Relaxed structures from a DFT study of an adlayer of CH2CHCH2 on Co(0001)

They can include metastable forms and reference structures, such as a clean host or a free molecule. Learned potentials proposed many of the starting structures, and made any amorphous part.

A slab (C12Co64H20, net moment 100 μB), relaxed in rev-vdW-DF2 with the first 32 atoms held:
96
Lattice="9.913 0 0 -4.9565 8.5849 0 0 0 25" pbc="T T F"
Co 0 1.431 6
Co 2.478 1.431 6
Co 4.957 1.431 6
Co 7.435 1.431 6
Co -1.239 3.577 6
Co 1.239 3.577 6
Co 3.717 3.577 6
Co 6.196 3.577 6
Co -2.478 5.723 6
Co 0 5.723 6
Co 2.478 5.723 6
Co 4.957 5.723 6
Co -3.717 7.87 6
Co -1.239 7.87 6
Co 1.239 7.87 6
Co 3.717 7.87 6
Co 1.239 0.715 8.001
Co 3.717 0.715 8.001
Co 6.196 0.715 8.001
Co 8.674 0.715 8.001
Co 0 2.862 8.001
Co 2.478 2.862 8.001
Co 4.957 2.862 8.001
Co 7.435 2.862 8.001
Co -1.239 5.008 8.001
Co 1.239 5.008 8.001
Co 3.717 5.008 8.001
Co 6.196 5.008 8.001
Co -2.478 7.154 8.001
Co 0 7.154 8.001
Co 2.478 7.154 8.001
Co 4.957 7.154 8.001
Co 2.468 1.414 10.014
Co 4.958 1.432 10.026
Co 7.45 1.458 10.032
Co -1.239 3.559 10.031
Co 1.221 3.58 10.025
Co 3.728 3.586 10.03
Co 6.19 3.559 10.039
Co -2.481 5.734 10.012
Co 0.001 5.732 10.002
Co 2.5 5.73 10.046
Co 4.936 5.711 10.017
Co -3.716 7.882 10.043
Co -1.251 7.858 10.028
Co 1.245 7.869 10.032
Co 3.711 7.872 10.038
Co 0.018 1.444 10.057
Co 3.753 0.678 11.927
Co 6.245 0.755 11.93
Co 2.442 2.851 11.892
Co -1.237 5.024 11.911
Co 1.248 5.043 11.924
Co 6.185 5.01 11.905
Co 4.951 7.11 11.931
Co 8.687 0.718 11.952
Co 4.925 2.791 12.033
Co -0.002 7.138 11.951
Co 1.256 0.734 12.053
Co 0.008 2.897 12.076
Co 7.417 2.927 12.058
Co 3.729 4.955 12.067
Co 2.493 7.143 12.081
Co -2.509 7.165 12.05
C 7.454 0.072 13.666
H 2.497 2.782 13.736
C 3.578 3.078 13.747
C -3.627 6.559 13.685
C 1.168 6.571 13.711
H 6.52 0.653 13.848
C -1.223 3.848 13.823
H 5.196 6.783 13.833
C 4.489 1.975 13.868
H -1.188 4.971 13.851
H 0.234 7.187 13.863
C 1.487 0.402 14.046
H 4.003 0.994 14.015
C 7.407 3.235 14.04
C 2.388 7.273 14.04
C -2.8 7.696 14.011
H 8.324 0.598 14.099
C 0.009 3.152 14.076
C 3.803 4.462 14.062
H 1.048 5.59 14.191
H 6.534 5.611 14.172
H 0.443 0.325 14.384
H 0.852 3.744 14.445
H 6.594 3.878 14.378
H 5.355 2.084 14.524
H 2.941 4.944 14.53
H 2.007 1.191 14.597
H -0.09 2.206 14.616
H 7.432 2.3 14.609
H 4.736 4.699 14.584
H -1.86 7.546 14.556
H 3.164 6.812 14.653

A slab (C12Co64H20, net moment 100.5 μB), relaxed in rev-vdW-DF2 with the first 32 atoms held:
96
Lattice="9.913 0 0 -4.9565 8.5849 0 0 0 25" pbc="T T F"
Co 0 1.431 6
Co 2.478 1.431 6
Co 4.957 1.431 6
Co 7.435 1.431 6
Co -1.239 3.577 6
Co 1.239 3.577 6
Co 3.717 3.577 6
Co 6.196 3.577 6
Co -2.478 5.723 6
Co 0 5.723 6
Co 2.478 5.723 6
Co 4.957 5.723 6
Co -3.717 7.87 6
Co -1.239 7.87 6
Co 1.239 7.87 6
Co 3.717 7.87 6
Co 1.239 0.715 8.001
Co 3.717 0.715 8.001
Co 6.196 0.715 8.001
Co 8.674 0.715 8.001
Co 0 2.862 8.001
Co 2.478 2.862 8.001
Co 4.957 2.862 8.001
Co 7.435 2.862 8.001
Co -1.239 5.008 8.001
Co 1.239 5.008 8.001
Co 3.717 5.008 8.001
Co 6.196 5.008 8.001
Co -2.478 7.154 8.001
Co 0 7.154 8.001
Co 2.478 7.154 8.001
Co 4.957 7.154 8.001
Co 2.474 1.429 10.002
Co 4.953 1.44 10.04
Co 0.002 1.45 10.046
Co 7.445 1.451 10.025
Co -1.243 3.558 10.033
Co 1.226 3.579 10.029
Co 3.736 3.588 10.04
Co -2.486 5.728 10.027
Co -0.002 5.734 9.996
Co 2.502 5.739 10.037
Co 4.942 5.714 10.022
Co -3.718 7.869 10.029
Co -1.248 7.857 10.024
Co 1.247 7.874 10.033
Co 3.711 7.871 10.04
Co 6.182 3.558 10.061
Co 1.239 0.72 11.944
Co 3.699 0.666 11.92
Co 6.226 0.772 11.933
Co 2.473 2.851 11.903
Co -1.211 5.007 11.904
Co 6.169 5.009 11.943
Co 1.256 5.05 11.902
Co 0.011 7.144 11.947
Co 4.941 7.113 11.943
Co 8.681 0.721 11.953
Co 7.429 2.929 12.046
Co 3.69 4.969 12.049
Co 4.929 2.796 12.116
Co 0.037 2.895 12.091
Co -2.467 7.127 12.074
Co 2.482 7.16 12.105
C 2.395 0.003 13.69
C 7.481 0.118 13.668
C 6.101 6.472 13.665
H 1.41 0.531 13.844
H 6.582 0.755 13.845
H 2.695 2.532 13.833
C 3.643 3.111 13.838
C -0.886 3.79 13.847
C 1.103 6.687 13.754
H 5.152 7.062 13.838
H -0.764 4.892 13.899
H 0.201 7.353 13.864
C 7.677 3.313 14.005
C 3.511 4.538 14.018
C -2.617 7.188 14.033
H 8.384 0.607 14.082
C 4.832 2.385 14.12
C 0.265 2.982 14.104
H 5.999 5.479 14.12
C 2.352 7.332 14.068
H 3.197 0.559 14.188
H 0.934 5.725 14.254
H 4.748 1.334 14.401
H 6.996 4.071 14.397
H 2.536 4.836 14.405
H 1.159 3.49 14.467
H 0.085 2.029 14.616
H 7.579 2.374 14.56
H 4.315 5.006 14.599
H 5.587 2.907 14.704
H -1.851 6.724 14.662
H 3.101 6.837 14.686

A slab (C12Co64H20, net moment 100.3 μB), relaxed in rev-vdW-DF2 with the first 32 atoms held:
96
Lattice="9.913 0 0 -4.9565 8.5849 0 0 0 25" pbc="T T F"
Co 0 1.431 6
Co 2.478 1.431 6
Co 4.957 1.431 6
Co 7.435 1.431 6
Co -1.239 3.577 6
Co 1.239 3.577 6
Co 3.717 3.577 6
Co 6.196 3.577 6
Co -2.478 5.723 6
Co 0 5.723 6
Co 2.478 5.723 6
Co 4.957 5.723 6
Co -3.717 7.87 6
Co -1.239 7.87 6
Co 1.239 7.87 6
Co 3.717 7.87 6
Co 1.239 0.715 8.001
Co 3.717 0.715 8.001
Co 6.196 0.715 8.001
Co 8.674 0.715 8.001
Co 0 2.862 8.001
Co 2.478 2.862 8.001
Co 4.957 2.862 8.001
Co 7.435 2.862 8.001
Co -1.239 5.008 8.001
Co 1.239 5.008 8.001
Co 3.717 5.008 8.001
Co 6.196 5.008 8.001
Co -2.478 7.154 8.001
Co 0 7.154 8.001
Co 2.478 7.154 8.001
Co 4.957 7.154 8.001
Co -0.002 1.419 10.046
Co 2.473 1.418 10.04
Co 4.954 1.419 10.046
Co 7.429 1.419 10.039
Co -1.238 3.582 10.008
Co 1.236 3.589 10.028
Co 3.718 3.582 10.008
Co 6.192 3.589 10.028
Co -2.484 5.711 10.04
Co -0.002 5.712 10.046
Co 2.473 5.711 10.039
Co 4.954 5.712 10.046
Co -3.72 7.881 10.028
Co -1.238 7.875 10.008
Co 1.236 7.881 10.028
Co 3.719 7.875 10.008
Co 0.008 2.884 11.936
Co 2.488 2.86 11.907
Co 4.965 2.885 11.936
Co 7.444 2.86 11.907
Co -2.468 7.152 11.908
Co 0.009 7.177 11.935
Co 2.488 7.153 11.907
Co 4.964 7.177 11.936
Co 8.671 0.694 12.05
Co 3.715 4.987 12.05
Co 3.716 0.693 12.051
Co 1.245 0.773 12.055
Co 6.202 0.774 12.055
Co -1.241 4.987 12.05
Co 1.245 5.066 12.055
Co 6.202 5.067 12.054
C -1.355 3.65 13.653
C 3.601 3.65 13.652
C -1.355 7.943 13.655
C 3.6 7.942 13.653
H 2.775 2.916 13.778
H 7.731 2.916 13.778
H -2.18 7.208 13.779
H 2.775 7.208 13.779
C 3.142 0.668 14.018
C 8.099 0.667 14.017
C 1.692 0.886 14.048
C 6.649 0.886 14.048
C -1.813 4.96 14.018
C 3.143 4.959 14.017
C 1.693 5.179 14.048
C 6.65 5.179 14.048
H -0.429 3.271 14.115
H 4.528 3.271 14.113
H -0.429 7.566 14.118
H 4.527 7.564 14.114
H 1.132 0.03 14.455
H 6.088 0.031 14.455
H 1.369 1.81 14.549
H 6.327 1.81 14.548
H 1.132 4.323 14.454
H 6.088 4.321 14.45
H 1.37 6.102 14.549
H 3.821 1.331 14.562
H 8.778 1.329 14.562
H -1.135 5.621 14.564
H 3.822 5.621 14.562
H 6.327 6.101 14.551

A slab (C12Co64H20, net moment 101.1 μB), relaxed in rev-vdW-DF2 with the first 32 atoms held:
96
Lattice="9.913 0 0 -4.9565 8.5849 0 0 0 25" pbc="T T F"
Co 0 1.431 6
Co 2.478 1.431 6
Co 4.957 1.431 6
Co 7.435 1.431 6
Co -1.239 3.577 6
Co 1.239 3.577 6
Co 3.717 3.577 6
Co 6.196 3.577 6
Co -2.478 5.723 6
Co 0 5.723 6
Co 2.478 5.723 6
Co 4.957 5.723 6
Co -3.717 7.87 6
Co -1.239 7.87 6
Co 1.239 7.87 6
Co 3.717 7.87 6
Co 1.239 0.715 8.001
Co 3.717 0.715 8.001
Co 6.196 0.715 8.001
Co 8.674 0.715 8.001
Co 0 2.862 8.001
Co 2.478 2.862 8.001
Co 4.957 2.862 8.001
Co 7.435 2.862 8.001
Co -1.239 5.008 8.001
Co 1.239 5.008 8.001
Co 3.717 5.008 8.001
Co 6.196 5.008 8.001
Co -2.478 7.154 8.001
Co 0 7.154 8.001
Co 2.478 7.154 8.001
Co 4.957 7.154 8.001
Co 0.004 1.448 10.04
Co 2.48 1.429 10.001
Co 4.951 1.449 10.03
Co 7.444 1.441 10.002
Co -1.223 3.576 10.042
Co 1.23 3.578 10.032
Co 3.736 3.596 10.028
Co 6.178 3.572 10.044
Co -2.471 5.724 10.048
Co -0.01 5.728 10.017
Co 2.491 5.743 10.049
Co 4.94 5.724 10.023
Co -3.718 7.869 10.029
Co -1.244 7.857 10.025
Co 1.241 7.871 10.036
Co 3.708 7.87 10.044
Co 1.248 0.724 11.94
Co 3.715 0.672 11.925
Co 8.677 0.724 11.946
Co 6.214 0.776 11.909
Co 2.505 2.845 11.895
Co 7.433 2.908 11.94
Co 1.233 5.025 11.922
Co 6.161 5.029 11.941
Co -1.262 4.933 12.012
Co 3.667 4.989 12.04
Co 0.003 7.114 11.955
Co 4.938 7.129 11.953
Co 4.945 2.837 12.098
Co 0.09 2.853 12.142
Co -2.463 7.136 12.065
Co 2.464 7.171 12.121
C 7.435 0.258 13.646
C 6.119 6.506 13.691
C -2.417 8.552 13.706
H 6.503 0.866 13.778
C -1.829 3.812 13.792
C 1.062 6.848 13.807
H 1.607 0.54 13.908
H 2.858 2.558 13.883
H 7.541 2.855 13.935
C 3.719 3.25 13.855
H 5.21 7.139 13.892
H 0.179 7.538 13.86
C -0.407 3.69 14.021
C 3.407 4.651 14.007
C -2.542 7.147 14.021
H 8.277 0.787 14.113
C 0.302 2.461 14.144
C 4.99 2.67 14.127
H 5.973 5.505 14.121
C 2.313 7.485 14.086
H 3.41 0.473 14.155
H -2.331 4.595 14.366
H 0.099 4.579 14.389
H 2.388 4.825 14.361
H 0.886 5.933 14.368
H -0.23 1.574 14.494
H 4.991 1.647 14.513
H 1.281 2.547 14.618
H 5.722 3.308 14.63
H 4.135 5.236 14.581
H -1.771 6.622 14.594
H 3.054 7.012 14.733

A slab (C15Co64H25, net moment 100.5 μB), relaxed in rev-vdW-DF2 with the first 32 atoms held:
104
Lattice="9.913 0 0 -4.9565 8.5849 0 0 0 25" pbc="T T F"
Co 0 1.431 6
Co 2.478 1.431 6
Co 4.957 1.431 6
Co 7.435 1.431 6
Co -1.239 3.577 6
Co 1.239 3.577 6
Co 3.717 3.577 6
Co 6.196 3.577 6
Co -2.478 5.723 6
Co 0 5.723 6
Co 2.478 5.723 6
Co 4.957 5.723 6
Co -3.717 7.87 6
Co -1.239 7.87 6
Co 1.239 7.87 6
Co 3.717 7.87 6
Co 1.239 0.715 8.001
Co 3.717 0.715 8.001
Co 6.196 0.715 8.001
Co 8.674 0.715 8.001
Co 0 2.862 8.001
Co 2.478 2.862 8.001
Co 4.957 2.862 8.001
Co 7.435 2.862 8.001
Co -1.239 5.008 8.001
Co 1.239 5.008 8.001
Co 3.717 5.008 8.001
Co 6.196 5.008 8.001
Co -2.478 7.154 8.001
Co 0 7.154 8.001
Co 2.478 7.154 8.001
Co 4.957 7.154 8.001
Co 2.472 1.419 10.034
Co 4.945 1.439 10.015
Co 7.47 1.425 10.03
Co 1.235 3.593 10.038
Co 3.715 3.581 10.022
Co 6.196 3.568 10.008
Co -0.01 5.696 10.028
Co 2.486 5.707 10.021
Co 4.94 5.72 10.025
Co -3.698 7.875 10.042
Co -1.262 7.867 10.046
Co 1.231 7.864 9.979
Co 3.732 7.895 10.025
Co 0.002 1.411 10.076
Co -1.241 3.58 10.056
Co -2.461 5.731 10.054
Co 6.192 0.688 11.878
Co 2.473 2.842 11.915
Co 6.165 4.987 11.912
Co -0.007 7.118 11.896
Co 2.488 7.183 11.874
Co 4.986 7.177 11.921
Co 3.806 0.684 12.015
Co -0.017 2.854 11.967
Co 4.936 2.892 12.003
Co 7.412 2.859 11.958
Co 3.713 5.004 12.033
Co 1.282 5.059 12.046
Co 8.664 0.697 12.134
Co 1.305 0.772 12.07
Co -1.245 4.978 12.075
Co -2.5 7.121 12.097
C 1.377 6.454 13.621
H 6.208 0.547 13.735
C 5.11 0.8 13.692
H 2.336 2.852 13.694
C 5.99 3.135 13.714
H 2.098 7.303 13.712
C 1.55 2.037 13.752
H 7 2.67 13.838
C 4.915 2.211 13.935
C -3.38 6.724 13.929
H 0.621 2.594 14.028
C 1.992 5.212 14.002
C 3.443 5.161 14.04
C -1.423 5.099 14.088
H 5.854 5.877 14.066
C -1.982 6.442 14.053
H 0.441 6.734 14.114
H -0.038 0.439 14.225
C 8.785 0.38 14.19
H 5.921 4.074 14.268
H 3.908 6.108 14.344
H 4.611 0.11 14.379
H -3.748 7.622 14.429
H -2.092 4.333 14.478
H -1.364 7.249 14.452
H 3.555 7.94 14.472
H 4.075 2.51 14.563
H 3.86 4.328 14.61
H 1.416 4.465 14.556
H -0.447 5.022 14.575
H 2.853 0.609 14.803
C 1.989 1.258 14.945
H -1.324 2.351 15.122
C 8.217 1.318 15.161
C 7.317 1.014 16.115
C 1.456 1.318 16.177
H 1.973 8.581 16.226
H 0.588 1.936 16.41
H 6.948 1.764 16.816
H 1.871 0.722 16.992

A slab (C15Co64H25, net moment 102.4 μB), relaxed in rev-vdW-DF2 with the first 32 atoms held:
104
Lattice="9.913 0 0 -4.9565 8.5849 0 0 0 25" pbc="T T F"
Co 0 1.431 6
Co 2.478 1.431 6
Co 4.957 1.431 6
Co 7.435 1.431 6
Co -1.239 3.577 6
Co 1.239 3.577 6
Co 3.717 3.577 6
Co 6.196 3.577 6
Co -2.478 5.723 6
Co 0 5.723 6
Co 2.478 5.723 6
Co 4.957 5.723 6
Co -3.717 7.87 6
Co -1.239 7.87 6
Co 1.239 7.87 6
Co 3.717 7.87 6
Co 1.239 0.715 8.001
Co 3.717 0.715 8.001
Co 6.196 0.715 8.001
Co 8.674 0.715 8.001
Co 0 2.862 8.001
Co 2.478 2.862 8.001
Co 4.957 2.862 8.001
Co 7.435 2.862 8.001
Co -1.239 5.008 8.001
Co 1.239 5.008 8.001
Co 3.717 5.008 8.001
Co 6.196 5.008 8.001
Co -2.478 7.154 8.001
Co 0 7.154 8.001
Co 2.478 7.154 8.001
Co 4.957 7.154 8.001
Co 2.459 1.413 10.043
Co 4.95 1.44 10.019
Co 7.439 1.438 10.026
Co -1.249 3.592 10.045
Co 1.238 3.575 10.004
Co 3.726 3.579 10.046
Co 6.185 3.578 10.019
Co -0.016 5.706 10.017
Co 2.498 5.716 10.008
Co 4.952 5.733 10.044
Co -1.255 7.867 10.018
Co 1.235 7.866 9.993
Co 3.713 7.888 10.029
Co 0.002 1.42 10.079
Co -2.471 5.729 10.057
Co -3.706 7.88 10.073
Co 6.188 0.669 11.922
Co 2.464 2.842 11.924
Co -0.022 2.894 11.942
Co 1.274 5.018 11.899
Co -0.024 7.132 11.898
Co 2.469 7.143 11.918
Co 3.723 0.699 11.952
Co 8.663 0.702 12.016
Co 7.433 2.879 11.951
Co 6.156 4.999 11.951
Co -2.495 7.148 12.045
Co 4.952 7.19 11.956
Co 4.945 2.866 12.059
Co -1.201 5.005 12.097
Co 3.674 5.039 12.061
Co 1.224 0.8 12.218
C 5.079 1.19 13.63
H 2.296 3.193 13.634
C 6.174 3.419 13.694
C 2.529 5.796 13.716
C 4.619 8.51 13.741
H 6.088 0.691 13.789
C 1.554 2.334 13.781
H 7.171 2.906 13.82
H 1.47 5.443 13.796
H 2.457 6.912 13.842
C -1.132 6.351 13.881
H 4.565 7.415 13.932
H 0.698 0.208 14.032
C 5.055 2.579 14.021
H 0.579 2.849 13.951
C -2.402 7.022 14.043
H -0.219 6.986 13.957
H 4.303 0.559 14.094
C -0.946 4.946 14.109
H 6.16 4.405 14.186
H 0.035 4.639 14.479
H -3.203 6.42 14.49
H -2.367 8.024 14.477
C 8.675 0.694 14.633
H 8.856 1.773 14.614
H 4.255 2.966 14.649
H -1.753 4.429 14.635
C 3.214 5.186 14.884
H 2.933 1.269 15.139
C 1.962 1.769 15.093
H 2.803 4.207 15.154
C 7.741 0.26 15.507
H 4.634 6.63 15.647
C 4.167 5.649 15.719
H 2.55 7.793 15.671
H 7.199 0.983 16.121
C 1.283 1.88 16.249
H 0.321 2.391 16.314
H 4.486 5.026 16.557
H 1.676 1.45 17.171

A slab (C15Co64H25, net moment 100.5 μB), relaxed in rev-vdW-DF2 with the first 32 atoms held:
104
Lattice="9.913 0 0 -4.9565 8.5849 0 0 0 25" pbc="T T F"
Co 0 1.431 6
Co 2.478 1.431 6
Co 4.957 1.431 6
Co 7.435 1.431 6
Co -1.239 3.577 6
Co 1.239 3.577 6
Co 3.717 3.577 6
Co 6.196 3.577 6
Co -2.478 5.723 6
Co 0 5.723 6
Co 2.478 5.723 6
Co 4.957 5.723 6
Co -3.717 7.87 6
Co -1.239 7.87 6
Co 1.239 7.87 6
Co 3.717 7.87 6
Co 1.239 0.715 8.001
Co 3.717 0.715 8.001
Co 6.196 0.715 8.001
Co 8.674 0.715 8.001
Co 0 2.862 8.001
Co 2.478 2.862 8.001
Co 4.957 2.862 8.001
Co 7.435 2.862 8.001
Co -1.239 5.008 8.001
Co 1.239 5.008 8.001
Co 3.717 5.008 8.001
Co 6.196 5.008 8.001
Co -2.478 7.154 8.001
Co 0 7.154 8.001
Co 2.478 7.154 8.001
Co 4.957 7.154 8.001
Co 2.472 1.419 10.034
Co 4.944 1.439 10.015
Co 7.47 1.424 10.03
Co 1.234 3.593 10.039
Co 3.715 3.58 10.022
Co 6.196 3.568 10.008
Co -0.011 5.695 10.027
Co 2.486 5.707 10.021
Co 4.94 5.72 10.025
Co -3.698 7.874 10.041
Co -1.263 7.867 10.046
Co 1.231 7.864 9.979
Co 3.732 7.894 10.026
Co 0.001 1.411 10.076
Co -1.241 3.579 10.056
Co -2.461 5.731 10.054
Co 6.191 0.688 11.878
Co 2.473 2.841 11.914
Co 6.165 4.987 11.912
Co -0.008 7.117 11.896
Co 2.487 7.182 11.875
Co 4.986 7.176 11.921
Co 3.805 0.683 12.014
Co -0.017 2.853 11.968
Co 4.936 2.891 12.004
Co 7.411 2.858 11.959
Co 3.713 5.003 12.033
Co 1.281 5.059 12.046
Co 8.663 0.695 12.134
Co 1.305 0.771 12.069
Co -1.246 4.977 12.075
Co -2.5 7.121 12.097
C 1.373 6.455 13.622
H 6.199 0.543 13.733
C 5.102 0.798 13.69
C 1.543 2.042 13.749
H 2.33 2.856 13.692
C 5.987 3.133 13.719
H 2.096 7.303 13.714
H 6.996 2.667 13.841
C 4.91 2.21 13.936
C -3.386 6.727 13.928
H 0.613 2.598 14.023
C 1.984 5.211 14.003
C 3.435 5.155 14.04
C -1.429 5.102 14.088
H 5.847 5.879 14.064
C -1.989 6.445 14.054
H 0.437 6.737 14.111
C 8.784 0.37 14.189
H -0.041 0.454 14.224
H 5.917 4.072 14.272
H 3.904 6.099 14.346
H 4.602 0.109 14.377
H -3.756 7.624 14.428
H -2.097 4.335 14.477
H -1.372 7.252 14.455
H 3.579 7.92 14.461
H 4.069 2.509 14.562
H 3.849 4.32 14.61
H 1.405 4.467 14.558
H -0.453 5.026 14.575
H 2.846 0.617 14.805
C 1.98 1.265 14.944
H 8.547 2.325 15.143
C 8.194 1.285 15.167
C 7.295 0.952 16.113
C 1.444 1.326 16.174
H 1.97 8.511 16.21
H 0.574 1.943 16.404
H 6.908 1.686 16.822
H 1.857 0.732 16.991

A slab (C15Co64H25, net moment 100.4 μB), relaxed in rev-vdW-DF2 with the first 32 atoms held:
104
Lattice="9.913 0 0 -4.9565 8.5849 0 0 0 25" pbc="T T F"
Co 0 1.431 6
Co 2.478 1.431 6
Co 4.957 1.431 6
Co 7.435 1.431 6
Co -1.239 3.577 6
Co 1.239 3.577 6
Co 3.717 3.577 6
Co 6.196 3.577 6
Co -2.478 5.723 6
Co 0 5.723 6
Co 2.478 5.723 6
Co 4.957 5.723 6
Co -3.717 7.87 6
Co -1.239 7.87 6
Co 1.239 7.87 6
Co 3.717 7.87 6
Co 1.239 0.715 8.001
Co 3.717 0.715 8.001
Co 6.196 0.715 8.001
Co 8.674 0.715 8.001
Co 0 2.862 8.001
Co 2.478 2.862 8.001
Co 4.957 2.862 8.001
Co 7.435 2.862 8.001
Co -1.239 5.008 8.001
Co 1.239 5.008 8.001
Co 3.717 5.008 8.001
Co 6.196 5.008 8.001
Co -2.478 7.154 8.001
Co 0 7.154 8.001
Co 2.478 7.154 8.001
Co 4.957 7.154 8.001
Co 2.469 1.422 10.029
Co 7.462 1.433 10.026
Co 4.942 1.452 10.027
Co 1.233 3.596 10.033
Co 3.724 3.585 10.031
Co 6.189 3.579 10.025
Co -2.461 5.736 10.041
Co -0.014 5.692 10.033
Co 2.488 5.706 10.023
Co 4.942 5.721 10.023
Co -3.697 7.879 10.04
Co -1.26 7.873 10.041
Co 1.228 7.865 9.973
Co 3.718 7.901 10.008
Co 0 1.417 10.08
Co -1.245 3.579 10.062
Co 6.189 0.681 11.871
Co 2.485 2.844 11.898
Co 6.176 5.039 11.927
Co -0.008 7.112 11.891
Co 2.48 7.178 11.874
Co 4.941 7.198 11.889
Co 3.802 0.685 12.015
Co 7.405 2.842 11.968
Co -0.015 2.86 11.972
Co 3.727 4.996 12.045
Co 1.282 5.06 12.045
Co 8.657 0.68 12.111
Co 1.301 0.773 12.083
Co 4.961 2.904 12.058
Co -1.262 4.98 12.075
Co -2.494 7.188 12.063
H 2.275 2.939 13.631
C 1.382 6.462 13.605
H 6.133 0.416 13.728
C 5.04 0.678 13.676
C 1.459 2.15 13.699
H 2.132 7.29 13.704
C 5.977 2.973 13.831
C -2.625 5.82 13.833
H 6.975 2.48 13.884
H 0.516 2.755 13.855
H 6.275 5.374 13.863
C 4.875 2.082 13.966
C 1.93 5.207 14.023
C 8.912 0.125 14.108
C -1.49 4.954 14.071
C 3.378 5.051 14.058
H 0.436 6.78 14.063
C -2.649 7.231 14.065
H -0.052 0.654 14.204
H 4.177 7.637 14.217
H -0.426 8.565 14.343
H 5.921 3.868 14.445
H 3.928 5.938 14.399
H -3.596 7.649 14.416
H -1.714 3.959 14.463
H 4.024 2.394 14.569
H 3.721 4.172 14.608
H 1.301 4.51 14.585
H -0.657 5.413 14.613
H -1.789 7.634 14.602
C 1.774 1.577 15.039
H 2.676 0.968 15.112
C 8.028 0.569 15.193
H 7.938 1.654 15.326
H 2.48 7.287 16.051
C 2.413 8.378 16.076
C 1.083 1.809 16.167
H 0.169 2.409 16.171
H 6.763 0.233 16.869
H 1.397 1.383 17.121

A slab (C18Co64H30, net moment 99.9 μB), relaxed in rev-vdW-DF2 with the first 32 atoms held:
112
Lattice="9.913 0 0 -4.9565 8.5849 0 0 0 25" pbc="T T F"
Co 0 1.431 6
Co 2.478 1.431 6
Co 4.957 1.431 6
Co 7.435 1.431 6
Co -1.239 3.577 6
Co 1.239 3.577 6
Co 3.717 3.577 6
Co 6.196 3.577 6
Co -2.478 5.723 6
Co 0 5.723 6
Co 2.478 5.723 6
Co 4.957 5.723 6
Co -3.717 7.87 6
Co -1.239 7.87 6
Co 1.239 7.87 6
Co 3.717 7.87 6
Co 1.239 0.715 8.001
Co 3.717 0.715 8.001
Co 6.196 0.715 8.001
Co 8.674 0.715 8.001
Co 0 2.862 8.001
Co 2.478 2.862 8.001
Co 4.957 2.862 8.001
Co 7.435 2.862 8.001
Co -1.239 5.008 8.001
Co 1.239 5.008 8.001
Co 3.717 5.008 8.001
Co 6.196 5.008 8.001
Co -2.478 7.154 8.001
Co 0 7.154 8.001
Co 2.478 7.154 8.001
Co 4.957 7.154 8.001
Co 2.474 1.448 10.009
Co 4.954 1.431 9.973
Co 7.448 1.448 10.042
Co -0.013 1.465 10.042
Co 6.231 3.541 10.027
Co -2.496 5.724 9.979
Co -0.006 5.739 10.035
Co 2.491 5.717 10.037
Co 4.93 5.724 10.02
Co -1.226 7.841 10.009
Co 1.214 7.84 10.035
Co -3.728 7.877 9.999
Co 3.724 7.884 10.025
Co -1.226 3.525 10.072
Co 1.232 3.56 10.091
Co 3.701 3.604 10.061
Co 1.181 0.745 11.902
Co 3.726 0.689 11.855
Co 6.185 0.735 11.879
Co 4.965 2.828 11.916
Co 6.164 4.93 11.876
Co -1.332 4.97 11.861
Co 1.244 5.046 11.936
Co -2.505 7.164 11.909
Co 2.531 7.179 11.935
Co 8.649 0.719 12.022
Co 5.028 7.144 11.992
Co 2.558 2.836 12.088
Co 3.728 5.04 12.096
Co -0.053 7.188 12.169
Co 0.134 2.881 12.422
Co 7.462 2.879 12.578
H -1.579 5.448 13.466
H 0.683 5.534 13.528
H 1.543 0.36 13.626
H 3.853 0.721 13.574
C 3.688 1.863 13.556
H 5.919 0.539 13.66
C 6.961 0.963 13.795
C -1.703 4.347 13.816
C 0.791 4.431 13.809
H 5.885 4.655 13.797
C 5.193 5.524 13.804
C 3.037 8.533 13.772
C 1.257 1.425 13.869
C 5.805 6.829 13.854
H 2.613 7.512 13.894
H 4.548 2.339 14.052
C 3.852 5.181 14.137
H -3.021 6.808 14.059
C 2.434 2.181 14.157
C -0.414 3.826 14.231
H 1.66 4.29 14.432
H 8.833 0.081 14.468
C 7.041 2.2 14.468
C -0.142 7.255 14.535
H 5.318 7.574 14.493
H 0.454 1.431 14.61
H 3.721 4.186 14.558
H -2.419 4.484 14.64
H 3.235 5.939 14.627
H -0.673 6.306 14.641
H 6.121 2.671 14.824
H 0.92 7.106 14.781
H 2.422 2.882 14.992
H -0.375 3.173 15.109
H 7.862 2.319 15.179
H -1.847 8.274 15.443
C -0.75 8.208 15.46
C 4.851 0.391 16.365
H 5.938 0.36 16.466
H -3.16 6.086 16.632
H 4.306 1.053 17.041
H 5.597 4.662 16.971
C 6.611 5.062 16.986
H -0.652 5.77 17.194
C -2.235 4.326 17.479
C -0.925 4.77 17.539
H 7.466 3.313 17.84
H -0.134 4.143 17.95
